Relaxed structures from a DFT study of the Hf adatom on Al/Hf-terminated CrB-type HfAl(001)

They can include metastable forms and reference structures, such as a clean host or a free molecule. Learned potentials proposed many of the starting structures, and made any amorphous part.

A slab (Al35Hf36), relaxed in r2SCAN with the first 28 atoms held:
71
Lattice="11.3745 -5.41 0 0 10.8201 0 0 0 24" pbc="T T F"
Hf 6.5 -1.761 6.5
Hf 9.749 -1.761 6.5
Al 1.625 0.76 6.5
Al 4.875 0.76 6.5
Al 8.125 0.76 6.5
Hf 1.625 3.649 6.5
Hf 4.875 3.649 6.5
Hf 8.125 3.649 6.5
Al 0 6.17 6.5
Al 3.25 6.17 6.5
Al 6.5 6.17 6.5
Al 9.75 6.17 6.5
Hf 0 9.059 6.5
Hf 3.25 9.059 6.5
Hf 8.125 -3.649 8.636
Al 1.625 -0.76 8.636
Al 4.875 -0.76 8.636
Al 8.125 -0.76 8.636
Hf 0 1.761 8.636
Hf 3.25 1.761 8.636
Hf 6.5 1.761 8.636
Hf 9.749 1.761 8.636
Al 0 4.65 8.636
Al 3.25 4.65 8.636
Al 6.5 4.65 8.636
Al 9.75 4.65 8.636
Hf 1.625 7.171 8.636
Hf 4.875 7.171 8.636
Hf 6.489 -1.81 10.755
Hf 9.761 -1.79 10.759
Al 8.096 0.73 10.757
Al 1.625 0.757 10.778
Al 4.854 0.755 10.779
Hf 1.625 3.629 10.77
Hf 4.863 3.62 10.759
Hf 8.135 3.6 10.755
Al 6.528 6.14 10.757
Al 0.023 6.163 10.777
Al 3.227 6.163 10.777
Al 9.77 6.164 10.779
Hf 0.012 9.027 10.763
Hf 3.237 9.027 10.763
Al 4.866 -0.777 12.869
Al 8.124 -0.806 12.854
Al 1.625 -0.696 12.936
Al 11.325 -0.727 12.905
Hf 9.703 1.746 12.874
Al 6.5 4.604 12.854
Al 9.758 4.633 12.869
Al 3.299 4.683 12.905
Hf 4.921 7.156 12.874
Hf 8.125 -3.717 12.967
Hf 6.499 1.693 12.967
Hf 0.028 1.764 12.998
Hf 3.221 1.764 12.998
Hf 1.625 7.138 13.006
Hf 6.486 -1.91 14.831
Hf 8.138 3.5 14.831
Hf 9.724 -1.915 14.867
Hf 4.901 3.495 14.867
Hf 0.042 9.006 14.921
Hf 3.208 9.006 14.921
Hf 1.625 3.886 14.954
Al 8.082 0.519 15.125
Al 6.542 5.929 15.125
Al 4.826 0.54 15.163
Al 10.9 0.665 15.246
Al 9.798 5.95 15.163
Al 3.724 6.075 15.246
Hf 1.625 0.835 15.418
Al 1.625 7.084 16.236

A slab (Al35Hf36), relaxed in r2SCAN with the first 28 atoms held:
71
Lattice="11.3745 -5.41 0 0 10.8201 0 0 0 24" pbc="T T F"
Hf 6.5 -1.761 6.5
Hf 9.749 -1.761 6.5
Al 1.625 0.76 6.5
Al 4.875 0.76 6.5
Al 8.125 0.76 6.5
Hf 1.625 3.649 6.5
Hf 4.875 3.649 6.5
Hf 8.125 3.649 6.5
Al 0 6.17 6.5
Al 3.25 6.17 6.5
Al 6.5 6.17 6.5
Al 9.75 6.17 6.5
Hf 0 9.059 6.5
Hf 3.25 9.059 6.5
Hf 8.125 -3.649 8.636
Al 1.625 -0.76 8.636
Al 4.875 -0.76 8.636
Al 8.125 -0.76 8.636
Hf 0 1.761 8.636
Hf 3.25 1.761 8.636
Hf 6.5 1.761 8.636
Hf 9.749 1.761 8.636
Al 0 4.65 8.636
Al 3.25 4.65 8.636
Al 6.5 4.65 8.636
Al 9.75 4.65 8.636
Hf 1.625 7.171 8.636
Hf 4.875 7.171 8.636
Hf 9.73 -1.805 10.748
Al 11.35 0.741 10.748
Hf 6.504 -1.807 10.755
Al 1.644 0.75 10.771
Al 8.099 0.746 10.78
Al 4.883 0.755 10.791
Hf 1.638 3.619 10.751
Hf 4.872 3.625 10.78
Hf 8.107 3.611 10.768
Al 9.766 6.145 10.755
Al 3.28 6.167 10.778
Al 6.473 6.154 10.785
Hf 0.025 9.027 10.762
Hf 3.249 9.029 10.762
Al 11.352 -0.778 12.836
Al 9.748 4.62 12.845
Hf 8.164 -3.677 12.899
Al 4.9 -0.773 12.891
Al 8.119 -0.788 12.885
Al 1.66 -0.712 12.926
Hf 0.001 1.705 12.94
Hf 9.754 1.723 12.932
Al 3.212 4.689 12.899
Al 6.516 4.653 12.913
Hf 1.578 7.176 12.864
Hf 6.489 1.737 13.027
Hf 3.25 1.762 12.984
Hf 4.876 7.117 13.036
Hf 8.176 3.51 14.837
Hf 1.569 3.575 14.841
Hf 9.777 -1.92 14.86
Hf 6.492 -1.829 14.934
Hf 4.837 3.732 14.924
Hf 0.039 8.965 14.86
Hf 3.267 9.035 14.951
Al 11.318 0.553 15.11
Al 9.798 5.945 15.121
Al 8.203 0.543 15.167
Al 4.779 0.665 15.176
Al 6.906 6.047 15.232
Al 2.829 6.097 15.208
Hf 1.587 0.727 15.427
Al 4.871 7.127 16.283

A slab (Al35Hf36), relaxed in r2SCAN with the first 28 atoms held:
71
Lattice="11.3745 -5.41 0 0 10.8201 0 0 0 24" pbc="T T F"
Hf 6.5 -1.761 6.5
Hf 9.749 -1.761 6.5
Al 1.625 0.76 6.5
Al 4.875 0.76 6.5
Al 8.125 0.76 6.5
Hf 1.625 3.649 6.5
Hf 4.875 3.649 6.5
Hf 8.125 3.649 6.5
Al 0 6.17 6.5
Al 3.25 6.17 6.5
Al 6.5 6.17 6.5
Al 9.75 6.17 6.5
Hf 0 9.059 6.5
Hf 3.25 9.059 6.5
Hf 8.125 -3.649 8.636
Al 1.625 -0.76 8.636
Al 4.875 -0.76 8.636
Al 8.125 -0.76 8.636
Hf 0 1.761 8.636
Hf 3.25 1.761 8.636
Hf 6.5 1.761 8.636
Hf 9.749 1.761 8.636
Al 0 4.65 8.636
Al 3.25 4.65 8.636
Al 6.5 4.65 8.636
Al 9.75 4.65 8.636
Hf 1.625 7.171 8.636
Hf 4.875 7.171 8.636
Hf 6.509 -1.8 10.748
Hf 9.738 -1.808 10.733
Hf 3.273 9.017 10.745
Al 1.655 0.735 10.752
Al 4.905 0.756 10.769
Al 8.126 0.757 10.796
Al 11.333 0.751 10.766
Hf 1.61 3.615 10.768
Hf 4.885 3.619 10.757
Hf 8.118 3.63 10.811
Hf 11.366 3.622 10.773
Al 3.226 6.142 10.751
Al 6.54 6.154 10.786
Al 9.705 6.157 10.794
Hf 4.849 7.191 12.846
Al 1.682 -0.787 12.853
Al 8.148 -0.781 12.9
Al 11.296 -0.773 12.854
Al 4.899 -0.75 12.866
Hf 0.051 1.744 12.871
Hf 3.266 1.752 12.913
Al 3.249 4.656 12.878
Al 9.813 4.664 12.929
Hf 1.586 7.129 12.9
Hf 6.51 1.755 13.003
Hf 9.751 1.775 13.001
Al 6.415 4.681 12.954
Hf 8.087 -3.758 13.11
Hf 1.554 3.498 14.794
Hf 3.323 8.886 14.849
Hf 6.522 -1.806 14.947
Hf 9.764 -1.844 14.946
Hf 4.792 3.486 14.925
Hf 0.106 8.928 14.867
Hf 8.113 3.949 15.003
Al 1.767 0.536 15.116
Al 0.038 5.961 15.143
Al 4.817 0.542 15.159
Al 8.156 0.677 15.168
Al 3.015 5.985 15.166
Al 10.32 -4.722 15.279
Hf 5.945 6.164 15.366
Al 8.249 -3.793 16.364

A slab (Al35Hf36), relaxed in r2SCAN with the first 28 atoms held:
71
Lattice="11.3745 -5.41 0 0 10.8201 0 0 0 24" pbc="T T F"
Hf 6.5 -1.761 6.5
Hf 9.749 -1.761 6.5
Al 1.625 0.76 6.5
Al 4.875 0.76 6.5
Al 8.125 0.76 6.5
Hf 1.625 3.649 6.5
Hf 4.875 3.649 6.5
Hf 8.125 3.649 6.5
Al 0 6.17 6.5
Al 3.25 6.17 6.5
Al 6.5 6.17 6.5
Al 9.75 6.17 6.5
Hf 0 9.059 6.5
Hf 3.25 9.059 6.5
Hf 8.125 -3.649 8.636
Al 1.625 -0.76 8.636
Al 4.875 -0.76 8.636
Al 8.125 -0.76 8.636
Hf 0 1.761 8.636
Hf 3.25 1.761 8.636
Hf 6.5 1.761 8.636
Hf 9.749 1.761 8.636
Al 0 4.65 8.636
Al 3.25 4.65 8.636
Al 6.5 4.65 8.636
Al 9.75 4.65 8.636
Hf 1.625 7.171 8.636
Hf 4.875 7.171 8.636
Al 8.161 0.732 10.749
Hf 1.629 3.611 10.745
Hf 4.871 3.612 10.745
Al 9.713 6.142 10.749
Hf 6.492 -1.792 10.758
Hf 9.778 -1.806 10.755
Al 1.666 0.756 10.787
Al 4.834 0.756 10.787
Hf 8.096 3.604 10.754
Al 0.025 6.16 10.78
Al 3.249 6.168 10.792
Al 6.475 6.16 10.78
Hf 0.008 9.028 10.758
Hf 3.25 9.039 10.8
Al 8.155 -0.791 12.841
Al 9.72 4.619 12.84
Hf 8.118 -3.698 12.942
Hf 11.308 -3.666 12.86
Al 1.547 -0.736 12.898
Al 4.953 -0.736 12.898
Hf 6.566 1.744 12.86
Hf 9.757 1.713 12.942
Al 0.049 4.632 12.886
Al 3.25 4.636 12.89
Al 6.451 4.632 12.886
Hf 1.632 7.185 13
Hf 4.867 7.185 13.001
Hf 3.25 1.661 13.121
Hf 9.769 -1.895 14.85
Hf 8.105 3.515 14.849
Hf 6.582 -1.865 14.859
Hf 3.25 -1.541 14.911
Hf 11.292 3.545 14.859
Hf 1.682 3.581 14.954
Hf 4.817 3.582 14.954
Al 8.19 0.544 15.109
Al 9.685 5.954 15.11
Al 11.347 0.555 15.166
Al 1.205 0.714 15.207
Al 5.296 0.714 15.207
Al 6.527 5.965 15.167
Al 3.249 6.125 15.173
Hf 3.25 1.713 16.66

A slab (Al35Hf36), relaxed in r2SCAN with the first 28 atoms held:
71
Lattice="11.3745 -5.41 0 0 10.8201 0 0 0 24" pbc="T T F"
Hf 6.5 -1.761 6.5
Hf 9.749 -1.761 6.5
Al 1.625 0.76 6.5
Al 4.875 0.76 6.5
Al 8.125 0.76 6.5
Hf 1.625 3.649 6.5
Hf 4.875 3.649 6.5
Hf 8.125 3.649 6.5
Al 0 6.17 6.5
Al 3.25 6.17 6.5
Al 6.5 6.17 6.5
Al 9.75 6.17 6.5
Hf 0 9.059 6.5
Hf 3.25 9.059 6.5
Hf 8.125 -3.649 8.636
Al 1.625 -0.76 8.636
Al 4.875 -0.76 8.636
Al 8.125 -0.76 8.636
Hf 0 1.761 8.636
Hf 3.25 1.761 8.636
Hf 6.5 1.761 8.636
Hf 9.749 1.761 8.636
Al 0 4.65 8.636
Al 3.25 4.65 8.636
Al 6.5 4.65 8.636
Al 9.75 4.65 8.636
Hf 1.625 7.171 8.636
Hf 4.875 7.171 8.636
Hf 9.75 -1.792 10.738
Hf 8.114 3.595 10.738
Hf 6.495 -1.808 10.77
Al 1.639 0.744 10.768
Al 8.097 0.737 10.774
Al 4.883 0.752 10.785
Hf 1.622 3.617 10.755
Hf 4.885 3.614 10.763
Al 6.512 6.143 10.781
Al 0.011 6.169 10.769
Al 3.25 6.162 10.774
Al 9.738 6.162 10.773
Hf 0.005 9.036 10.773
Hf 3.247 9.024 10.761
Al 4.864 -0.771 12.877
Al 8.158 -0.795 12.871
Al 1.666 -0.713 12.923
Al 11.331 -0.749 12.864
Hf 0.025 1.747 12.934
Hf 9.722 1.747 12.91
Al 6.522 4.596 12.9
Al 9.69 4.65 12.855
Al 3.272 4.654 12.865
Hf 4.894 7.151 12.948
Hf 8.116 -3.695 12.992
Hf 3.234 1.75 12.984
Hf 6.507 1.695 13.027
Hf 1.628 7.126 12.984
Hf 11.368 3.607 14.827
Hf 9.786 -1.87 14.905
Hf 6.509 -1.831 14.851
Hf 4.834 3.541 14.899
Hf 8.197 3.561 14.946
Hf 1.605 3.695 14.861
Hf 3.25 8.992 14.919
Al 8.197 0.559 15.144
Al 9.822 6.067 15.107
Al 4.784 0.574 15.172
Al 11.205 0.631 15.166
Al 3.359 6.01 15.151
Al 6.454 5.981 15.154
Hf 1.564 0.747 15.437
Al 10.9 4.874 17.17

A slab (Al35Hf36), relaxed in r2SCAN with the first 28 atoms held:
71
Lattice="11.3745 -5.41 0 0 10.8201 0 0 0 24" pbc="T T F"
Hf 6.5 -1.761 6.5
Hf 9.749 -1.761 6.5
Al 1.625 0.76 6.5
Al 4.875 0.76 6.5
Al 8.125 0.76 6.5
Hf 1.625 3.649 6.5
Hf 4.875 3.649 6.5
Hf 8.125 3.649 6.5
Al 0 6.17 6.5
Al 3.25 6.17 6.5
Al 6.5 6.17 6.5
Al 9.75 6.17 6.5
Hf 0 9.059 6.5
Hf 3.25 9.059 6.5
Hf 8.125 -3.649 8.636
Al 1.625 -0.76 8.636
Al 4.875 -0.76 8.636
Al 8.125 -0.76 8.636
Hf 0 1.761 8.636
Hf 3.25 1.761 8.636
Hf 6.5 1.761 8.636
Hf 9.749 1.761 8.636
Al 0 4.65 8.636
Al 3.25 4.65 8.636
Al 6.5 4.65 8.636
Al 9.75 4.65 8.636
Hf 1.625 7.171 8.636
Hf 4.875 7.171 8.636
Hf 6.477 -1.803 10.745
Hf 0.012 9.012 10.733
Hf 3.24 9.02 10.748
Hf 9.758 -1.788 10.773
Al 8.095 0.735 10.752
Al 1.624 0.757 10.796
Al 4.845 0.756 10.769
Hf 1.632 3.63 10.811
Hf 4.865 3.619 10.756
Hf 8.14 3.615 10.768
Al 6.523 6.142 10.751
Al 0.045 6.157 10.794
Al 3.209 6.153 10.786
Al 9.792 6.161 10.766
Hf 4.9 7.192 12.846
Hf 8.164 -3.691 12.9
Al 8.067 -0.787 12.853
Al 4.85 -0.75 12.866
Al 11.311 -0.746 12.929
Hf 9.699 1.744 12.871
Hf 6.484 1.752 12.913
Al 9.828 4.637 12.854
Al 6.501 4.656 12.878
Al 1.602 10.039 12.9
Hf 11.373 -3.635 13
Hf 3.239 1.755 13.003
Al 3.335 4.681 12.954
Hf 1.663 7.061 13.11
Hf 6.426 -1.934 14.849
Hf 8.196 3.497 14.794
Hf 9.643 -1.892 14.867
Hf 4.959 3.486 14.926
Hf 11.361 3.565 14.946
Hf 3.228 9.014 14.947
Hf 1.637 3.951 15.003
Al 7.982 0.536 15.117
Al 9.713 5.961 15.143
Al 4.932 0.542 15.159
Al 1.594 0.677 15.168
Al 6.736 5.985 15.167
Al 10.801 0.689 15.28
Hf 3.807 6.164 15.365
Al 1.501 7.024 16.361

A slab (Al35Hf36), relaxed in r2SCAN with the first 28 atoms held:
71
Lattice="11.3745 -5.41 0 0 10.8201 0 0 0 24" pbc="T T F"
Hf 6.5 -1.761 6.5
Hf 9.749 -1.761 6.5
Al 1.625 0.76 6.5
Al 4.875 0.76 6.5
Al 8.125 0.76 6.5
Hf 1.625 3.649 6.5
Hf 4.875 3.649 6.5
Hf 8.125 3.649 6.5
Al 0 6.17 6.5
Al 3.25 6.17 6.5
Al 6.5 6.17 6.5
Al 9.75 6.17 6.5
Hf 0 9.059 6.5
Hf 3.25 9.059 6.5
Hf 8.125 -3.649 8.636
Al 1.625 -0.76 8.636
Al 4.875 -0.76 8.636
Al 8.125 -0.76 8.636
Hf 0 1.761 8.636
Hf 3.25 1.761 8.636
Hf 6.5 1.761 8.636
Hf 9.749 1.761 8.636
Al 0 4.65 8.636
Al 3.25 4.65 8.636
Al 6.5 4.65 8.636
Al 9.75 4.65 8.636
Hf 1.625 7.171 8.636
Hf 4.875 7.171 8.636
Hf 6.511 -1.815 10.738
Hf 4.874 3.618 10.738
Hf 9.739 -1.796 10.763
Al 1.611 0.744 10.768
Al 8.112 0.733 10.781
Al 4.886 0.752 10.773
Hf 1.628 3.618 10.756
Hf 8.129 3.602 10.77
Al 6.527 6.147 10.774
Al -0.001 6.163 10.774
Al 3.239 6.169 10.769
Al 9.742 6.162 10.785
Hf 0.003 9.024 10.761
Hf 3.244 9.036 10.773
Al 4.935 -0.761 12.855
Al 8.102 -0.814 12.9
Al 11.352 -0.756 12.865
Al 1.584 -0.713 12.923
Hf 3.224 1.747 12.935
Hf 9.731 1.741 12.948
Al 6.466 4.616 12.871
Al 9.761 4.64 12.877
Al 3.293 4.661 12.864
Hf 4.902 7.157 12.91
Hf 8.117 -3.715 13.027
Hf 6.509 1.716 12.991
Hf 0.017 1.75 12.984
Hf 1.621 7.126 12.984
Hf 3.256 9.016 14.827
Hf 9.79 -1.869 14.899
Hf 6.427 -1.849 14.947
Hf 4.838 3.54 14.905
Hf 8.115 3.58 14.85
Hf 11.373 3.582 14.919
Hf 1.645 3.696 14.861
Al 4.803 0.657 15.107
Al 6.426 5.969 15.144
Al 8.169 0.571 15.154
Al 11.266 0.601 15.151
Al 3.421 6.04 15.166
Al 9.84 5.984 15.172
Hf 1.687 0.746 15.437
Al 3.73 -0.538 17.169

A slab (Al35Hf36), relaxed in r2SCAN with the first 28 atoms held:
71
Lattice="11.3745 -5.41 0 0 10.8201 0 0 0 24" pbc="T T F"
Hf 6.5 -1.761 6.5
Hf 9.749 -1.761 6.5
Al 1.625 0.76 6.5
Al 4.875 0.76 6.5
Al 8.125 0.76 6.5
Hf 1.625 3.649 6.5
Hf 4.875 3.649 6.5
Hf 8.125 3.649 6.5
Al 0 6.17 6.5
Al 3.25 6.17 6.5
Al 6.5 6.17 6.5
Al 9.75 6.17 6.5
Hf 0 9.059 6.5
Hf 3.25 9.059 6.5
Hf 8.125 -3.649 8.636
Al 1.625 -0.76 8.636
Al 4.875 -0.76 8.636
Al 8.125 -0.76 8.636
Hf 0 1.761 8.636
Hf 3.25 1.761 8.636
Hf 6.5 1.761 8.636
Hf 9.749 1.761 8.636
Al 0 4.65 8.636
Al 3.25 4.65 8.636
Al 6.5 4.65 8.636
Al 9.75 4.65 8.636
Hf 1.625 7.171 8.636
Hf 4.875 7.171 8.636
Hf 9.761 -1.808 10.733
Hf 1.616 3.61 10.748
Hf 4.852 3.607 10.745
Hf 6.515 -1.795 10.768
Al 1.584 0.744 10.786
Al 4.899 0.732 10.751
Al 8.166 0.751 10.766
Al 11.373 0.757 10.796
Hf 8.133 3.622 10.773
Al 6.47 6.145 10.752
Al 3.22 6.167 10.769
Al 9.794 6.157 10.794
Hf 0.007 9.04 10.81
Hf 3.24 9.03 10.757
Hf 3.276 1.782 12.845
Hf 8.074 -3.666 12.871
Al 4.875 -0.754 12.878
Al 8.203 -0.772 12.854
Al 11.351 -0.78 12.9
Hf 6.539 1.719 12.9
Al 6.442 4.623 12.853
Al 3.226 4.661 12.867
Al 9.687 4.664 12.929
Hf 4.859 7.163 12.913
Al 1.709 -0.729 12.953
Hf 9.748 1.775 13
Hf 1.614 7.165 13.003
Hf 0.038 1.652 13.11
Hf 6.571 -1.912 14.794
Hf 4.802 3.476 14.849
Hf 9.735 -1.844 14.946
Hf 8.018 3.519 14.866
Hf 1.603 3.604 14.947
Hf 3.332 8.896 14.925
Hf 0.013 9.361 15.003
Al 8.087 0.552 15.143
Al 6.358 5.947 15.116
Al 5.111 0.576 15.167
Al 11.343 0.678 15.168
Al 3.307 5.952 15.16
Al 9.18 6.098 15.279
Hf 2.182 0.755 15.367
Al 11.251 -3.793 16.364

A slab (Al35Hf36), relaxed in r2SCAN with the first 28 atoms held:
71
Lattice="11.3745 -5.41 0 0 10.8201 0 0 0 24" pbc="T T F"
Hf 6.5 -1.761 6.5
Hf 9.749 -1.761 6.5
Al 1.625 0.76 6.5
Al 4.875 0.76 6.5
Al 8.125 0.76 6.5
Hf 1.625 3.649 6.5
Hf 4.875 3.649 6.5
Hf 8.125 3.649 6.5
Al 0 6.17 6.5
Al 3.25 6.17 6.5
Al 6.5 6.17 6.5
Al 9.75 6.17 6.5
Hf 0 9.059 6.5
Hf 3.25 9.059 6.5
Hf 8.125 -3.649 8.636
Al 1.625 -0.76 8.636
Al 4.875 -0.76 8.636
Al 8.125 -0.76 8.636
Hf 0 1.761 8.636
Hf 3.25 1.761 8.636
Hf 6.5 1.761 8.636
Hf 9.749 1.761 8.636
Al 0 4.65 8.636
Al 3.25 4.65 8.636
Al 6.5 4.65 8.636
Al 9.75 4.65 8.636
Hf 1.625 7.171 8.636
Hf 4.875 7.171 8.636
Hf 6.509 -1.793 10.748
Al 4.853 0.745 10.748
Hf 8.135 3.602 10.748
Hf 11.368 3.608 10.745
Hf 3.23 9.018 10.745
Hf 9.743 -1.792 10.793
Al 8.153 0.744 10.784
Al 11.349 0.747 10.791
Al 1.604 0.755 10.771
Hf 1.621 3.623 10.778
Hf 4.892 3.618 10.763
Al 3.265 6.146 10.753
Al 6.527 6.162 10.778
Al 9.744 6.16 10.787
Al 4.869 -0.769 12.828
Al 8.04 -0.754 12.912
Hf 3.245 1.718 12.935
Hf 6.459 1.76 12.875
Al 6.571 4.64 12.877
Al 9.767 4.622 12.891
Al 0.024 4.652 12.915
Al 3.28 4.685 12.895
Hf 1.675 7.138 12.914
Hf 4.872 7.128 12.941
Al 1.574 10.053 12.864
Hf 8.139 -3.657 13.011
Hf 11.362 -3.642 12.978
Hf 9.751 1.676 13.056
Hf 4.882 3.534 14.844
Hf 3.236 9.011 14.817
Hf 6.368 -1.907 14.865
Hf 9.701 -1.646 14.915
Hf 1.755 3.555 14.87
Hf 8.17 3.585 14.944
Hf 0.003 8.949 14.946
Al 4.845 0.565 15.106
Al 1.576 0.568 15.152
Al 7.666 0.645 15.234
Al 0.387 6.028 15.227
Al 6.46 5.974 15.156
Al 9.795 6.051 15.168
Hf 3.359 6.101 15.414
Al 9.723 1.666 16.276
